Relaxed surfaces of Sr3Hf2O7 (Pbcn)

Miller indices refer to the conventional cell with roughly a = 20.8 Å, b = 5.8 Å, c = 5.8 Å. A slab's termination, or an adsorbate's site, needn't be the most stable one. Unless it was free, the lattice is the bulk crystal's, which may come from another functional.

A (212) slab (40 Hf, 140 O and 60 Sr atoms), relaxed in r2SCAN+rVV10 with the first 96 atoms held:
240
Lattice="12.9137 0 0 -2.5551 21.5081 0 0 0 28.7464" pbc="T T F"
O 11.149 1.117 12.046
Hf 0.6 5.514 12.039
Hf -0.703 16.284 11.975
O 11.655 9.936 12.116
Sr 3.056 11.675 12.097
O 10.388 20.259 12.066
O 3.572 20.216 12.239
Sr 4.574 0.874 12.287
O 4.813 9.891 12.302
O 1.331 16.012 12.288
O 2.619 5.664 12.444
O 9.395 11.778 12.424
O -0.398 18.313 12.359
Sr 7.029 7.522 12.507
O 7.402 15.966 12.474
Sr 5.781 18.28 12.493
O 8.717 5.621 12.617
O 0.295 7.489 12.641
O 3.476 13.994 12.695
Sr 9.628 14.187 12.657
O 4.155 3.206 12.835
Sr 10.916 3.359 12.958
Hf 0.568 9.533 12.964
Hf -0.672 20.272 13.022
Hf 3.158 15.976 13.226
Hf 4.473 5.207 13.285
Sr 7.038 11.381 13.291
O 0.886 11.534 13.414
Sr 8.327 0.553 13.592
O 1.565 0.746 13.554
O 4.746 7.251 13.608
O 9.238 9.119 13.632
Sr 10.925 7.218 13.742
O 8.559 2.962 13.825
O 2.422 9.076 13.805
Sr 9.619 17.968 13.756
O 7.997 20.282 13.775
O 0.228 4.849 13.947
O 2.884 17.935 13.89
Sr 0.467 13.866 13.961
O -1.086 16.032 14.01
O 1.155 20.236 13.961
O 6.3 4.804 14.133
Sr 1.985 3.065 14.152
Hf 4.441 9.226 14.21
O 6.806 13.623 14.203
O 5.012 15.989 14.183
Hf 3.189 19.964 14.274
O 5.97 0.502 14.543
Hf 8.334 4.899 14.537
Hf 7.031 15.669 14.472
O 6.475 9.321 14.613
Sr 10.791 11.06 14.595
O 5.208 19.643 14.563
O -1.607 19.601 14.736
Sr 12.309 0.259 14.785
O -0.367 9.275 14.799
O 9.065 15.397 14.786
O 10.353 5.048 14.942
O 4.216 11.163 14.922
O 7.336 17.697 14.857
Sr 1.85 6.907 15.005
O 2.223 15.351 14.971
Sr 0.601 17.664 14.991
O 3.538 5.006 15.115
O 8.029 6.874 15.139
O 11.21 13.379 15.193
Sr 4.449 13.572 15.155
O 11.889 2.591 15.333
Sr 5.737 2.743 15.456
Hf 8.303 8.918 15.462
Hf 7.062 19.657 15.52
Hf 10.892 15.36 15.724
Hf 12.207 4.592 15.783
Sr 1.859 10.766 15.788
O 8.621 10.919 15.911
O 9.3 0.13 16.051
O -0.433 6.636 16.105
O 4.059 8.504 16.129
Sr 0.592 21.446 16.089
Sr 5.746 6.603 16.24
O 3.38 2.347 16.322
O 10.157 8.461 16.302
Sr 4.44 17.353 16.253
O 2.818 19.666 16.273
O 7.963 4.234 16.445
O 10.619 17.32 16.387
Sr 8.201 13.25 16.459
O 6.648 15.417 16.508
O 8.89 19.621 16.459
Sr 9.719 2.449 16.649
O 1.121 4.188 16.631
Hf -0.738 8.611 16.708
O 1.626 13.008 16.701
O -0.167 15.374 16.681
Hf -1.99 19.349 16.772
O -0.51 16.543 7.176
O 0.959 5.401 7.457
Sr 8.547 4.64 8.187
Hf 2.02 6.629 8.433
O 1.887 8.562 8.356
Hf 0.628 17.433 8.392
Sr 10.711 15.682 8.639
O 6.86 10.458 8.739
O 7.894 0.244 8.812
Sr 5.916 1.763 8.822
O 6.29 4.239 8.784
O 0.225 19.302 8.814
O 10.475 6.01 8.866
O 2.511 17.001 8.894
O -0.152 10.441 8.969
O 9.224 17.479 9.043
Sr 7.151 19.08 9.009
O 1.207 0.152 9.111
Sr -0.52 4.593 9.068
O 3.778 5.939 9.089
Sr 8.349 8.702 9.054
Hf 1.768 10.448 9.309
Hf 0.539 21.305 9.411
O 2.605 20.928 9.547
Hf 5.755 6.041 9.63
O 4.259 14.857 9.597
Hf 4.453 16.789 9.608
O 3.676 1.729 9.724
O 7.822 6.315 9.742
Sr 8.169 12.264 9.671
Sr -2.202 19.361 9.728
O 3.785 10.386 9.806
O 9.866 10.497 9.819
O 6.485 16.696 9.765
O 4.83 18.882 9.822
O 8.626 20.822 9.766
O -0.237 16.561 9.926
Sr 9.625 1.275 10.005
Sr -0.742 8.388 9.983
O 0.972 6.345 10.086
O 5.633 8.005 10.127
O 1.599 12.305 10.13
O 8.84 14.615 10.138
Sr 1.982 14.634 10.244
O 9.34 3.777 10.263
Hf 5.705 10.211 10.313
Hf 4.462 20.806 10.377
Sr 3.197 3.886 10.509
Sr -0.826 11.963 10.708
Hf 8.353 16.553 10.657
Hf 9.703 5.887 10.751
Sr 0.542 1.155 11.147
O 6.783 1.367 11.136
O 9.931 7.86 11.105
O 1.452 9.597 11.103
O 6.173 12.071 11.069
O 0.813 3.636 11.182
Sr 3.329 7.994 11.318
O 7.592 9.608 11.344
O 0.289 20.903 11.303
O 5.446 5.384 11.419
O 8.041 18.528 11.426
Sr 1.917 18.602 11.354
Sr 5.676 14.37 11.473
O 3.997 16.812 11.523
O 6.305 20.831 11.45
O 11.494 5.403 11.577
Sr 7.228 3.616 11.739
Hf 9.59 9.896 11.704
O 10.198 16.57 11.686
O -0.879 14.233 11.75
Hf 8.353 20.534 11.767
Hf 3.186 4.229 17.042
Sr 5.548 10.508 17.008
Hf 1.868 15.099 16.979
O -1.814 21.4 16.996
O 0.022 19.063 17.06
O 1.282 8.721 17.17
O 6.223 18.821 17.224
O 7.329 8.741 17.327
O 3.915 14.802 17.296
O 2.179 17.105 17.321
Sr 4.544 21.263 17.274
O 5.183 4.517 17.403
Sr 9.447 6.131 17.429
O 9.931 14.73 17.443
Sr 8.303 17.031 17.393
O 11.324 4.528 17.643
O 2.845 6.265 17.641
O -0.951 10.489 17.565
O 5.992 12.757 17.61
Sr -0.68 12.969 17.6
O 6.602 2.053 17.677
Sr 0.688 2.162 18.039
Hf 3.072 8.238 17.995
Hf 1.867 19.08 18.09
Sr 9.579 10.239 18.237
Hf 7.07 3.914 18.434
Hf 5.758 14.827 18.369
O 3.435 10.348 18.483
Sr 8.239 20.998 18.502
O 11.177 1.82 18.616
O 7.142 6.12 18.62
O 1.38 21.018 18.608
O 11.803 7.779 18.66
Sr 3.15 12.85 18.742
Sr 0.604 5.736 18.763
O 10.457 19.072 18.82
O 2.91 3.628 18.928
O 8.991 3.739 18.94
O 5.39 16.751 18.924
O 4.953 7.81 19.004
O 9.099 12.396 19.022
O 1.594 14.811 18.98
Sr -0.491 16.272 19.018
O 3.736 18.936 18.982
Sr 4.606 1.861 19.075
Hf 7.02 8.083 19.117
Hf 5.767 18.844 19.138
O 5.961 20.775 19.15
O 7.615 14.705 19.2
Hf 9.681 14.328 19.335
Hf 11.007 3.676 19.437
O -1.345 13.973 19.636
Sr 4.427 5.423 19.693
O 8.998 8.185 19.657
Sr 0.382 9.532 19.679
Sr 3.07 16.553 19.737
O 0.997 18.153 19.703
O 0.013 3.684 19.777
O 2.301 8.115 19.88
Sr 6.86 12.361 19.924
O 4.881 13.881 19.935
O 9.995 16.33 19.933
O 7.71 18.632 19.852
O 5.915 3.666 20.007
O 6.486 9.886 19.963
Sr -0.491 19.951 20.107
Hf 10.755 7.496 20.314
O 10.889 5.562 20.391
Hf 9.592 18.2 20.355
Sr 4.229 9.485 20.559
O 11.816 8.724 21.289
O -2.183 19.09 21.57
